Relaxed structures from a DFT study of interstitial Zn at the Ga core of the 90° Shockley partial in GaAs (F-43m)

They can include metastable forms and reference structures, such as a clean host or a free molecule. Learned potentials proposed many of the starting structures, and made any amorphous part.

The defect in the dipole's cell (As288Ga288Zn, charge +2), relaxed in r2SCAN:
577
Lattice="19.6274 -19.6999 0.0151 21.968 19.6999 -0.0305 0 0 16.0337" pbc="T T T"
Ga 22.709 -15.99 0.01
As 15.677 -13.532 0.01
As 22.617 -13.534 0.007
Ga 17.996 -12.708 0.011
Ga 24.89 -12.658 0.018
As 10.98 -10.256 0.02
As 17.967 -10.248 0.011
As 24.873 -10.221 0.011
Ga 20.285 -9.431 0.011
Ga 27.177 -9.426 0.008
As 20.325 -6.973 0.013
As 27.201 -6.983 0.011
Ga 29.505 -6.199 0.028
Ga 8.591 -6.133 0.011
Ga 15.704 -6.145 0.006
Ga 22.642 -6.149 0.011
As 36.228 -3.794 -0.01
As 8.505 -3.674 0.007
As 15.834 -3.685 0.004
As 22.768 -3.69 0.01
As 29.563 -3.744 0.019
Ga 3.818 -2.862 0.004
Ga 18.198 -2.869 0.009
Ga 25.089 -2.863 0.002
As 3.501 -0.405 0.014
As 18.55 -0.425 0.015
Ga 20.872 0.428 -0.007
Ga 7.956 0.451 0.02
As 35.443 2.826 0.002
As 21.152 2.875 0.01
As 14.364 3.014 0.018
Ga 23.484 3.712 0.002
Ga 37.752 3.711 -0.016
Ga 16.652 3.763 0.02
As 30.602 6.103 0.031
As 16.72 6.195 0.022
As 23.587 6.165 0.004
Ga 12.144 7.003 0.004
Ga 19.016 7 0.009
Ga 25.916 6.976 0.005
Ga 32.938 6.954 -0.002
As 12.136 9.425 0.003
As 19.029 9.444 0.01
As 25.948 9.437 -0.001
Ga 14.435 10.214 0.038
Ga 21.327 10.27 -0.002
Ga 28.272 10.255 0.009
As 21.286 12.725 -0.009
As 28.244 12.721 -0.01
Ga 16.69 13.467 -0.005
Ga 23.589 13.548 -0.015
Ga 18.848 16.799 -0.023
Ga 30.589 3.618 0.087
As 14.406 12.649 0.076
Ga 31.872 -3.017 0.22
Ga 13.889 0.636 0.32
As 32.429 -0.628 0.725
Ga 11.666 0.598 1.417
As 34.721 -0.619 1.738
As 12.26 -3.596 1.887
Ga 24.342 0.429 1.938
As 10.977 2.929 1.938
As 21.976 19.277 1.949
As 16.978 -16.817 2.005
Ga 19.278 -15.983 2.008
As 19.165 -13.531 2.01
As 26.042 -13.496 1.995
Ga 14.468 -12.748 2.015
Ga 21.467 -12.709 2.009
As 14.466 -10.266 2.013
As 21.436 -10.255 2.011
As 28.305 -10.251 2.005
Ga 30.614 -9.5 2.017
Ga 9.816 -9.397 2.028
Ga 16.798 -9.435 2.016
Ga 23.734 -9.423 2.017
As 30.605 -7.077 2.019
As 16.841 -6.966 2.023
As 23.767 -6.974 2.015
As 9.829 -6.903 2.012
Ga 19.178 -6.152 2.018
Ga 26.074 -6.173 2.014
Ga 12.183 -6.076 1.959
As 5.026 -3.669 2.018
As 19.311 -3.692 2.024
As 26.169 -3.717 2.008
Ga 35.104 -3.037 2.009
Ga 21.649 -2.854 2.009
Ga 28.473 -2.934 2.02
Ga 7.344 -2.794 2.045
Ga 14.697 -2.814 1.993
As 28.795 -0.477 1.954
As 21.988 -0.408 1.99
Ga 4.647 0.431 2.03
Ga 17.524 0.418 2.043
Ga 39.28 0.432 1.953
As 4.235 2.877 1.991
As 17.725 2.874 2.02
As 24.644 2.875 1.995
Ga 34.153 3.572 2.007
Ga 20.03 3.706 2.015
Ga 27.016 3.671 2.002
Ga 6.482 3.767 1.968
Ga 13.216 3.833 1.996
As 27.091 6.14 2.003
As 34.1 6.073 1.993
As 13.276 6.247 2.022
As 20.135 6.158 2.013
Ga 29.438 6.941 2.041
Ga 8.697 7.023 1.97
Ga 15.582 6.994 2.025
Ga 22.444 6.991 2.009
As 15.585 9.425 2.036
As 22.475 9.448 2.005
As 29.463 9.429 2.013
Ga 17.876 10.246 2.015
Ga 24.79 10.272 2.002
As 17.835 12.691 2.01
As 24.762 12.734 1.993
Ga 20.119 13.527 1.996
Ga 27.079 13.567 1.997
As 20.008 15.98 1.979
Ga 22.287 16.82 1.97
Ga 32.891 -6.3 2.123
As 15.236 -0.403 2.074
As 7.034 -0.334 2.137
As 31.709 2.77 2.139
As 32.853 -3.871 2.244
Ga 31.038 0.395 2.458
As 11.802 -0.384 3.704
Ga 11.19 -2.771 3.931
As 38.07 -0.432 3.891
Ga 27.653 0.406 3.907
Ga 35.687 0.414 3.87
As 20.43 -16.822 4.009
Ga 22.715 -15.987 4.008
As 15.672 -13.544 4.012
As 22.611 -13.539 4.012
Ga 17.992 -12.716 4.01
Ga 24.898 -12.712 4.01
As 10.981 -10.266 4.025
As 17.968 -10.257 4.014
As 24.861 -10.269 4.015
Ga 27.158 -9.479 4.015
Ga 13.305 -9.399 4.011
Ga 20.285 -9.437 4.013
As 20.327 -6.98 4.016
As 27.158 -7.047 4.019
As 13.328 -6.911 3.995
Ga 29.467 -6.335 4.023
Ga 15.684 -6.119 4.026
Ga 22.638 -6.147 4.015
Ga 8.671 -6.011 4.02
As 29.461 -3.921 4.009
As 36.235 -3.77 4.031
As 15.789 -3.651 4.039
As 22.762 -3.694 4.011
As 8.698 -3.497 4.016
Ga 3.776 -2.878 4.004
Ga 18.174 -2.851 4.028
Ga 25.078 -2.873 4.006
As 3.436 -0.423 3.975
As 25.355 -0.421 3.979
Ga 1.117 0.424 3.971
Ga 20.901 0.426 4.028
As 28.154 2.829 4.028
As 14.295 2.873 3.979
As 21.162 2.876 4.014
As 35.412 2.856 3.993
As 7.572 3.003 3.99
Ga 16.593 3.693 4.017
Ga 23.496 3.707 4.003
Ga 37.747 3.698 3.972
Ga 9.851 3.814 3.951
As 16.687 6.143 4.024
As 9.847 6.239 3.964
As 23.601 6.167 4.007
Ga 32.94 6.94 4.007
Ga 12.136 7.026 4.018
Ga 18.989 6.966 4.015
Ga 25.931 6.988 4.005
As 12.129 9.448 4.023
As 19.013 9.416 4.014
As 25.971 9.457 4.001
Ga 14.44 10.198 4.047
Ga 21.311 10.252 4.008
Ga 28.301 10.296 4.008
As 21.271 12.706 4
As 28.305 12.783 3.994
Ga 16.688 13.481 4.022
Ga 23.571 13.531 3.993
As 23.451 15.985 3.978
Ga 18.848 16.817 3.974
As 18.557 -0.41 4.075
Ga 14.093 0.405 4.062
Ga 30.573 3.61 4.134
As 30.597 6.095 4.073
As 14.422 12.624 4.085
Ga 31.67 -3.046 4.249
Ga 8.063 0.611 4.231
As 31.157 -0.642 4.775
Ga 10.288 0.592 5.314
As 28.855 -0.623 5.767
As 34.78 -0.483 5.922
Ga 39.225 0.418 5.907
As 10.937 2.905 5.931
As 21.94 19.278 5.923
As 16.948 -16.826 6.009
Ga 19.255 -15.991 6.008
As 19.151 -13.537 6.017
As 26.034 -13.497 6.028
Ga 14.507 -12.708 6.019
Ga 21.454 -12.715 6.014
As 21.425 -10.261 6.02
As 28.308 -10.269 6.021
As 14.486 -10.24 6.009
Ga 30.608 -9.487 6.044
Ga 9.817 -9.403 6.027
Ga 16.815 -9.427 6.019
Ga 23.723 -9.433 6.013
As 30.603 -7.058 6.05
As 16.856 -6.966 6.017
As 23.752 -6.987 6.019
As 9.827 -6.908 6.021
Ga 19.19 -6.153 6.021
Ga 26.058 -6.201 6.02
Ga 12.175 -6.069 6.016
As 26.129 -3.756 6.019
As 4.989 -3.706 6.001
As 19.324 -3.697 6.019
As 12.232 -3.576 6.023
Ga 28.427 -3.026 5.993
Ga 21.661 -2.86 6.019
Ga 35.078 -2.947 6.019
Ga 7.292 -2.824 5.985
As 6.73 -0.408 6.013
As 22.005 -0.415 6.025
Ga 4.446 0.42 6.013
Ga 24.321 0.441 6.005
As 4.212 2.88 6.001
As 17.706 2.87 6.027
As 24.628 2.885 6.015
Ga 13.223 3.722 5.977
Ga 20.028 3.695 6.017
Ga 26.983 3.699 6.006
Ga 34.234 3.687 6.036
Ga 6.465 3.768 5.999
As 34.154 6.149 6.01
As 13.258 6.164 6.005
As 20.128 6.151 6.019
As 27.081 6.159 6.016
Ga 8.702 6.993 5.985
Ga 15.559 6.962 6.027
Ga 22.441 6.978 6.011
Ga 29.424 6.968 6.049
As 15.573 9.4 6.048
As 22.469 9.434 6.01
As 29.457 9.446 6.02
Ga 17.869 10.22 6.017
Ga 24.784 10.253 6.005
As 17.835 12.663 6.013
As 24.747 12.712 5.996
Ga 20.112 13.525 6.001
Ga 27.061 13.538 5.989
As 19.996 15.981 5.985
Ga 22.274 16.82 5.977
Ga 32.898 -6.294 6.1
Ga 14.652 -2.81 6.067
Ga 17.394 0.423 6.073
As 32.867 -3.861 6.177
As 15.014 -0.362 6.172
As 31.909 2.821 6.153
Ga 32.554 0.441 6.461
As 10.136 -0.418 7.636
Ga 10.803 -2.813 7.924
As 25.516 -0.421 7.947
Ga 27.908 0.418 7.903
Ga 35.929 0.388 7.88
Ga 9.807 3.746 7.913
As 20.408 -16.823 8.013
Ga 22.69 -15.982 8.007
As 15.677 -13.534 8.027
As 22.607 -13.529 8.017
Ga 17.995 -12.709 8.027
Ga 24.882 -12.658 8.006
As 10.981 -10.258 8.035
As 17.967 -10.249 8.028
As 24.87 -10.222 8.018
Ga 13.315 -9.428 8.018
Ga 20.285 -9.431 8.026
Ga 27.176 -9.433 8.014
As 13.358 -6.953 7.995
As 20.324 -6.973 8.03
As 27.2 -6.988 8.025
Ga 15.707 -6.151 8.026
Ga 29.504 -6.2 8.043
Ga 8.588 -6.139 8.023
Ga 22.641 -6.148 8.027
As 36.225 -3.799 8.006
As 8.487 -3.676 8.01
As 15.841 -3.69 8.026
As 22.768 -3.689 8.027
As 29.563 -3.744 8.035
Ga 3.783 -2.882 8.008
Ga 18.206 -2.871 8.029
Ga 25.089 -2.861 8.018
As 3.359 -0.436 8.005
As 18.57 -0.427 8.028
As 38.225 -0.439 7.957
Ga 1.04 0.416 7.992
Ga 7.829 0.409 8.001
Ga 20.887 0.427 8.011
As 35.442 2.823 8.019
As 7.575 2.88 7.995
As 21.154 2.875 8.023
As 28.19 2.857 7.987
As 14.364 3.024 8.025
Ga 23.486 3.711 8.018
Ga 37.751 3.709 8.001
Ga 16.668 3.766 8.035
As 30.603 6.102 8.048
As 9.84 6.179 7.991
As 16.713 6.193 8.035
As 23.587 6.164 8.02
Ga 12.136 6.971 8.005
Ga 19.013 6.995 8.025
Ga 25.917 6.974 8.021
Ga 32.939 6.952 8.015
As 12.13 9.399 8.018
As 19.021 9.437 8.026
As 25.947 9.434 8.015
Ga 21.32 10.261 8.014
Ga 28.272 10.251 8.024
As 21.273 12.713 8.007
As 28.239 12.716 8.004
Ga 16.685 13.46 8.011
Ga 23.573 13.533 7.999
As 23.453 15.987 7.985
Ga 18.845 16.796 7.994
Ga 30.589 3.617 8.104
Ga 14.427 10.2 8.052
As 14.401 12.638 8.092
Ga 31.873 -3.018 8.236
Ga 14.107 0.63 8.24
As 32.432 -0.628 8.742
Ga 11.812 0.549 9.086
As 34.724 -0.62 9.757
As 12.236 -3.587 9.883
As 16.974 -16.819 10.024
Ga 19.273 -15.982 10.025
As 19.163 -13.531 10.028
As 26.018 -13.474 9.999
Ga 14.47 -12.749 10.033
Ga 21.464 -12.708 10.025
As 14.467 -10.267 10.029
As 21.435 -10.255 10.028
As 28.302 -10.255 10.015
Ga 30.612 -9.506 10.027
Ga 9.816 -9.406 10.042
Ga 16.8 -9.437 10.035
Ga 23.733 -9.425 10.028
As 30.604 -7.081 10.032
As 16.843 -6.968 10.044
As 23.768 -6.976 10.03
As 9.827 -6.912 10.021
Ga 19.18 -6.154 10.037
Ga 26.073 -6.172 10.026
Ga 12.179 -6.08 9.963
As 4.988 -3.696 10.028
As 19.314 -3.693 10.045
As 26.169 -3.717 10.023
Ga 35.105 -3.039 10.026
Ga 21.652 -2.855 10.028
Ga 28.473 -2.933 10.036
Ga 7.3 -2.841 10.039
Ga 14.692 -2.836 10.012
As 28.795 -0.477 9.97
As 6.792 -0.401 10.028
As 21.988 -0.408 10.014
Ga 4.467 0.424 9.989
Ga 24.342 0.429 9.959
Ga 39.265 0.429 9.983
As 4.197 2.882 9.996
As 10.944 2.912 9.953
As 17.734 2.877 10.037
As 24.644 2.875 10.012
Ga 34.154 3.571 10.024
Ga 20.042 3.707 10.031
Ga 27.016 3.67 10.019
Ga 6.432 3.8 9.951
Ga 13.261 3.791 10.047
As 27.091 6.138 10.02
As 34.101 6.071 10.011
As 13.252 6.213 10.037
As 20.135 6.158 10.029
Ga 8.683 7.018 9.967
Ga 15.571 6.974 10.041
Ga 22.444 6.988 10.025
As 22.471 9.443 10.021
As 29.461 9.426 10.029
Ga 17.868 10.234 10.031
Ga 24.785 10.262 10.018
As 17.827 12.682 10.028
As 24.748 12.721 10.008
Ga 20.113 13.52 10.014
Ga 27.063 13.545 10.008
As 19.999 15.973 9.999
Ga 22.276 16.815 9.991
As 21.954 19.273 9.99
Ga 32.89 -6.303 10.138
As 15.273 -0.417 10.089
Ga 17.564 0.422 10.059
Ga 29.438 6.938 10.058
As 15.574 9.41 10.052
As 31.71 2.77 10.156
As 32.854 -3.874 10.26
Ga 31.039 0.395 10.473
Ga 10.041 0.902 11.24
As 11.92 -0.507 11.712
As 38.071 -0.431 11.926
Ga 27.654 0.406 11.925
Ga 35.688 0.414 11.894
As 20.426 -16.822 12.029
Ga 22.709 -15.982 12.03
As 15.674 -13.545 12.031
As 22.607 -13.536 12.031
Ga 17.994 -12.718 12.031
Ga 24.89 -12.703 12.031
As 10.981 -10.268 12.041
As 17.97 -10.259 12.033
As 24.858 -10.263 12.032
Ga 27.155 -9.474 12.026
Ga 13.305 -9.4 12.024
Ga 20.287 -9.439 12.033
As 20.329 -6.982 12.035
As 27.158 -7.043 12.031
As 13.325 -6.908 12.006
Ga 29.467 -6.334 12.036
Ga 22.641 -6.151 12.032
Ga 15.682 -6.119 12.045
Ga 8.663 -6.042 12.029
As 29.461 -3.92 12.024
As 22.765 -3.696 12.029
As 8.667 -3.52 12.014
Ga 3.776 -2.878 12.027
Ga 11.143 -2.884 11.964
Ga 25.08 -2.874 12.023
Ga 18.174 -2.849 12.046
As 3.432 -0.421 12.022
As 25.356 -0.422 11.999
Ga 1.11 0.424 12.01
Ga 7.748 0.692 11.98
As 28.153 2.828 12.046
As 14.321 2.909 12.038
As 21.165 2.876 12.033
As 35.413 2.856 12.012
As 7.501 3.106 12.012
Ga 16.631 3.71 12.042
Ga 23.498 3.706 12.021
Ga 37.749 3.698 11.992
Ga 9.803 3.892 12.036
As 16.693 6.155 12.044
As 23.6 6.166 12.024
As 9.838 6.294 11.987
Ga 32.941 6.938 12.024
Ga 12.148 7.036 12.04
Ga 18.997 6.973 12.032
Ga 25.931 6.985 12.022
As 19.015 9.42 12.031
As 12.13 9.455 12.036
As 25.968 9.455 12.018
Ga 21.314 10.254 12.025
Ga 28.299 10.289 12.025
As 21.271 12.708 12.018
As 28.296 12.775 12.008
Ga 16.689 13.482 12.04
Ga 23.572 13.531 12.011
As 23.451 15.986 11.998
Ga 18.849 16.818 11.996
As 36.236 -3.769 12.05
As 15.786 -3.647 12.062
As 18.543 -0.406 12.113
Ga 20.895 0.427 12.052
Ga 14.205 0.464 12.074
As 30.597 6.095 12.09
Ga 14.443 10.2 12.065
As 14.423 12.625 12.102
Ga 30.573 3.609 12.152
Ga 31.67 -3.046 12.264
As 31.157 -0.642 12.79
As 28.857 -0.624 13.784
Zn 11.035 0.567 13.824
As 34.776 -0.482 13.943
Ga 39.241 0.422 13.939
As 16.955 -16.824 14.03
Ga 19.263 -15.992 14.033
As 19.155 -13.538 14.038
Ga 14.506 -12.706 14.035
Ga 21.459 -12.717 14.04
As 21.427 -10.263 14.04
As 14.485 -10.238 14.025
As 28.306 -10.241 14.036
Ga 9.815 -9.406 14.044
Ga 16.814 -9.426 14.035
Ga 23.726 -9.435 14.036
As 16.855 -6.965 14.033
As 23.754 -6.989 14.038
As 9.823 -6.911 14.039
Ga 19.19 -6.153 14.037
Ga 26.06 -6.202 14.037
Ga 12.175 -6.084 14.036
As 26.13 -3.757 14.036
As 5.014 -3.683 14.02
As 19.323 -3.697 14.036
Ga 28.428 -3.028 14.009
Ga 21.66 -2.862 14.035
Ga 35.079 -2.944 14.037
Ga 7.332 -2.824 14.007
As 6.903 -0.366 14.005
As 22.001 -0.416 14.046
Ga 4.554 0.431 14.012
Ga 24.319 0.44 14.023
As 4.218 2.884 14.021
As 24.627 2.884 14.034
As 10.955 2.97 13.962
Ga 20.033 3.697 14.036
Ga 26.983 3.698 14.023
Ga 13.241 3.781 14.036
As 13.273 6.208 14.031
As 20.131 6.154 14.036
As 27.08 6.158 14.034
As 34.154 6.151 14.027
Ga 8.695 7.03 14.025
Ga 22.444 6.982 14.028
As 22.474 9.44 14.027
As 29.455 9.445 14.038
Ga 17.878 10.23 14.037
Ga 24.79 10.262 14.022
As 17.842 12.672 14.032
As 24.758 12.724 14.012
Ga 20.119 13.532 14.02
Ga 27.074 13.553 14.01
As 20.005 15.988 14.004
Ga 22.286 16.826 14.001
As 21.966 19.284 13.972
As 26.031 -13.467 14.056
Ga 30.612 -9.477 14.061
As 30.604 -7.05 14.064
Ga 32.9 -6.289 14.117
As 12.229 -3.594 14.057
Ga 14.644 -2.79 14.082
Ga 17.349 0.428 14.11
As 17.712 2.871 14.054
Ga 34.233 3.688 14.054
Ga 6.448 3.806 14.081
Ga 15.578 6.982 14.053
Ga 29.422 6.967 14.067
As 15.582 9.416 14.066
As 32.868 -3.858 14.194
As 14.938 -0.333 14.248
As 31.908 2.822 14.17
Ga 32.551 0.441 14.478
As 10.235 -0.451 15.813
Ga 27.909 0.417 15.919
Ga 35.927 0.391 15.897
As 20.426 -16.823 16.036
Ga 13.314 -9.428 16.035
As 13.357 -6.955 16.018
Ga 10.83 -2.837 15.989
As 25.517 -0.422 15.963
As 38.222 -0.438 15.974
Ga 1.133 0.422 16.017
As 7.637 2.912 16.018
As 28.189 2.856 16.004
Ga 9.883 3.796 15.997
As 9.847 6.222 16.008
As 23.481 16.005 16.003
